Relaxed structures: Pm-3m MgAu(100) on Pa-3 RuTe2(100)

4 cells of MgAu(100) on 1 of RuTe2(100), with [001] along [010]; the film is strained by −1.4% and −1.4% in the plane and +2.3% along its normal. The learned potential PET-MAD placed the film on the substrate, for up to three pairs of terminations. DFT then relaxed up to 6 Å on each side of the interface, with the rest of the substrate held and the rest of the film rigid, and the same atoms of each slab alone.

The interface (16 Au, 16 Mg, 14 Ru and 28 Te atoms), relaxed in r2SCAN+rVV10:
74
Lattice="6.4169 0 0 0 6.4169 0 0 0 48" pbc="T T F"
Te 5.562 2.361 6.853
Te 4.054 5.566 6.852
Ru 6.342 0.066 7.822
Ru 3.275 3.271 7.822
Te 2.391 0.839 8.404
Te 0.813 4.051 8.399
Te 5.585 0.839 10.091
Te 4.038 4.048 10.089
Ru 6.411 3.206 10.877
Ru 3.214 6.415 10.877
Te 2.395 2.395 11.691
Te 0.814 5.603 11.691
Te 5.603 2.395 13.272
Te 4.022 5.603 13.272
Ru 0 0 14.086
Ru 3.208 3.208 14.086
Te 2.395 0.814 14.9
Te 0.814 4.022 14.9
Te 5.603 0.814 16.48
Te 4.022 4.022 16.48
Ru 3.208 0 17.294
Ru 0 3.208 17.294
Te 2.395 2.395 18.108
Te 0.814 5.603 18.108
Te 5.603 2.395 19.689
Te 4.022 5.603 19.689
Ru 0 0 20.503
Ru 3.208 3.208 20.503
Te 2.395 0.814 21.317
Te 0.814 4.022 21.317
Te 5.603 0.83 22.884
Te 4.035 4.044 22.881
Ru 3.217 0.006 23.715
Ru 0.005 3.221 23.714
Te 2.404 2.408 24.511
Te 0.822 5.613 24.504
Te 5.555 2.384 26.088
Te 4.074 5.597 26.125
Ru 6.401 0.059 26.884
Ru 3.229 3.232 26.889
Te 2.321 0.894 27.601
Te 0.922 4.152 27.707
Mg 5.744 2.344 29.21
Mg 5.973 5.842 29.608
Mg 2.755 2.718 29.747
Mg 2.84 5.792 29.877
Au 4.556 4.128 31.171
Au 1.098 1.1 31.295
Au 4.441 1.071 31.316
Au 1.118 4.224 31.383
Mg 2.794 5.822 32.94
Mg 2.795 2.637 32.97
Mg 5.97 5.831 32.993
Mg 5.986 2.626 33.062
Au 1.203 1.002 34.64
Au 4.361 1.003 34.643
Au 1.182 4.236 34.664
Au 4.367 4.242 34.661
Mg 2.779 2.62 36.318
Mg 5.988 2.62 36.318
Mg 2.779 5.829 36.318
Mg 5.988 5.829 36.318
Au 1.175 1.017 37.966
Au 4.383 1.017 37.966
Au 1.175 4.226 37.966
Au 4.383 4.226 37.966
Mg 2.777 2.619 39.695
Mg 5.985 2.619 39.695
Mg 2.777 5.828 39.695
Mg 5.985 5.828 39.695
Au 1.172 1.014 41.204
Au 4.38 1.014 41.204
Au 1.172 4.223 41.204
Au 4.38 4.223 41.204

The strained slab of Pm-3m MgAu(100) alone (16 Au and 16 Mg atoms), relaxed in r2SCAN+rVV10:
32
Lattice="6.4169 0 0 0 6.4169 0 0 0 25.6" pbc="T T F"
Mg 2.805 2.656 7.032
Mg 6.013 2.656 7.032
Mg 2.805 5.865 7.032
Mg 6.013 5.865 7.032
Au 1.2 1.052 8.569
Au 4.409 1.052 8.569
Au 1.2 4.261 8.569
Au 4.409 4.261 8.569
Mg 2.805 2.656 10.297
Mg 6.014 2.656 10.297
Mg 2.805 5.865 10.297
Mg 6.014 5.865 10.297
Au 1.201 1.052 11.977
Au 4.41 1.052 11.977
Au 1.201 4.26 11.977
Au 4.41 4.26 11.977
Mg 2.806 2.655 13.632
Mg 6.014 2.655 13.632
Mg 2.806 5.864 13.632
Mg 6.014 5.864 13.632
Au 1.202 1.052 15.281
Au 4.41 1.052 15.281
Au 1.202 4.261 15.281
Au 4.41 4.261 15.281
Mg 2.803 2.654 17.009
Mg 6.012 2.654 17.009
Mg 2.803 5.863 17.009
Mg 6.012 5.863 17.009
Au 1.199 1.05 18.518
Au 4.407 1.05 18.518
Au 1.199 4.258 18.518
Au 4.407 4.258 18.518

The interface (16 Au, 16 Mg, 14 Ru and 28 Te atoms), relaxed in r2SCAN+rVV10:
74
Lattice="6.4169 0 0 0 6.4169 0 0 0 48" pbc="T T F"
Te 5.562 2.361 6.76
Te 4.054 5.566 6.758
Ru 6.342 0.066 7.728
Ru 3.275 3.271 7.728
Te 2.391 0.839 8.31
Te 0.813 4.051 8.305
Te 5.585 0.839 9.997
Te 4.038 4.048 9.995
Ru 6.411 3.206 10.784
Ru 3.214 6.415 10.784
Te 2.395 2.395 11.597
Te 0.814 5.603 11.597
Te 5.603 2.395 13.178
Te 4.022 5.603 13.178
Ru 0 0 13.992
Ru 3.208 3.208 13.992
Te 2.395 0.814 14.806
Te 0.814 4.022 14.806
Te 5.603 0.814 16.386
Te 4.022 4.022 16.386
Ru 3.208 0 17.2
Ru 0 3.208 17.2
Te 2.395 2.395 18.014
Te 0.814 5.603 18.014
Te 5.603 2.395 19.595
Te 4.022 5.603 19.595
Ru 0 0 20.409
Ru 3.208 3.208 20.409
Te 2.395 0.814 21.223
Te 0.814 4.022 21.223
Te 5.595 0.828 22.797
Te 4.028 4.037 22.796
Ru 3.208 0.003 23.628
Ru 6.412 3.214 23.629
Te 2.394 2.407 24.412
Te 0.809 5.615 24.418
Te 5.572 2.374 26.046
Te 4.044 5.582 26.05
Ru 3.18 3.194 26.774
Ru 0.015 6.406 26.777
Te 2.323 0.886 27.52
Te 0.872 4.098 27.537
Au 6.093 0.132 29.6
Au 3.302 3.362 29.606
Au 6.172 3.128 29.803
Au 3.172 6.344 29.88
Mg 1.485 1.603 31.205
Mg 1.426 4.786 31.21
Mg 4.649 1.611 31.404
Mg 4.734 4.8 31.411
Au 3.017 6.386 32.941
Au 6.344 0.002 32.969
Au 3.011 3.207 32.965
Au 6.336 3.173 32.984
Mg 4.669 1.581 34.63
Mg 4.678 4.796 34.629
Mg 1.481 1.581 34.67
Mg 1.465 4.797 34.668
Au 3.073 3.186 36.333
Au 6.281 3.186 36.333
Au 3.073 6.395 36.333
Au 6.281 6.395 36.333
Mg 1.467 1.583 37.975
Mg 4.676 1.583 37.975
Mg 1.467 4.792 37.975
Mg 4.676 4.792 37.975
Au 3.071 3.187 39.694
Au 6.28 3.187 39.694
Au 3.071 6.395 39.694
Au 6.28 6.395 39.694
Mg 1.465 1.583 41.217
Mg 4.673 1.583 41.217
Mg 1.465 4.791 41.217
Mg 4.673 4.791 41.217

The strained slab of Pm-3m MgAu(100) alone (16 Au and 16 Mg atoms), relaxed in r2SCAN+rVV10:
32
Lattice="6.4169 0 0 0 6.4169 0 0 0 25.6" pbc="T T F"
Au 3.107 0.052 7.058
Au 6.245 0.052 7.058
Au 3.107 3.158 7.059
Au 6.246 3.158 7.059
Mg 1.468 4.813 8.494
Mg 1.468 1.606 8.596
Mg 4.676 4.814 8.562
Mg 4.677 1.605 8.661
Au 3.058 3.232 10.325
Au 6.296 3.232 10.326
Au 3.056 6.394 10.326
Au 6.298 6.393 10.324
Mg 1.469 1.604 11.961
Mg 4.678 1.603 11.95
Mg 1.469 4.812 11.983
Mg 4.678 4.812 11.968
Au 3.075 3.206 13.638
Au 6.283 3.206 13.638
Au 3.075 6.415 13.638
Au 6.283 6.415 13.638
Mg 1.469 1.604 15.28
Mg 4.678 1.604 15.28
Mg 1.469 4.812 15.28
Mg 4.678 4.812 15.28
Au 3.073 3.207 16.999
Au 6.282 3.207 16.999
Au 3.073 6.416 16.999
Au 6.282 6.416 16.999
Mg 1.467 1.603 18.522
Mg 4.675 1.603 18.522
Mg 1.467 4.812 18.522
Mg 4.675 4.812 18.522
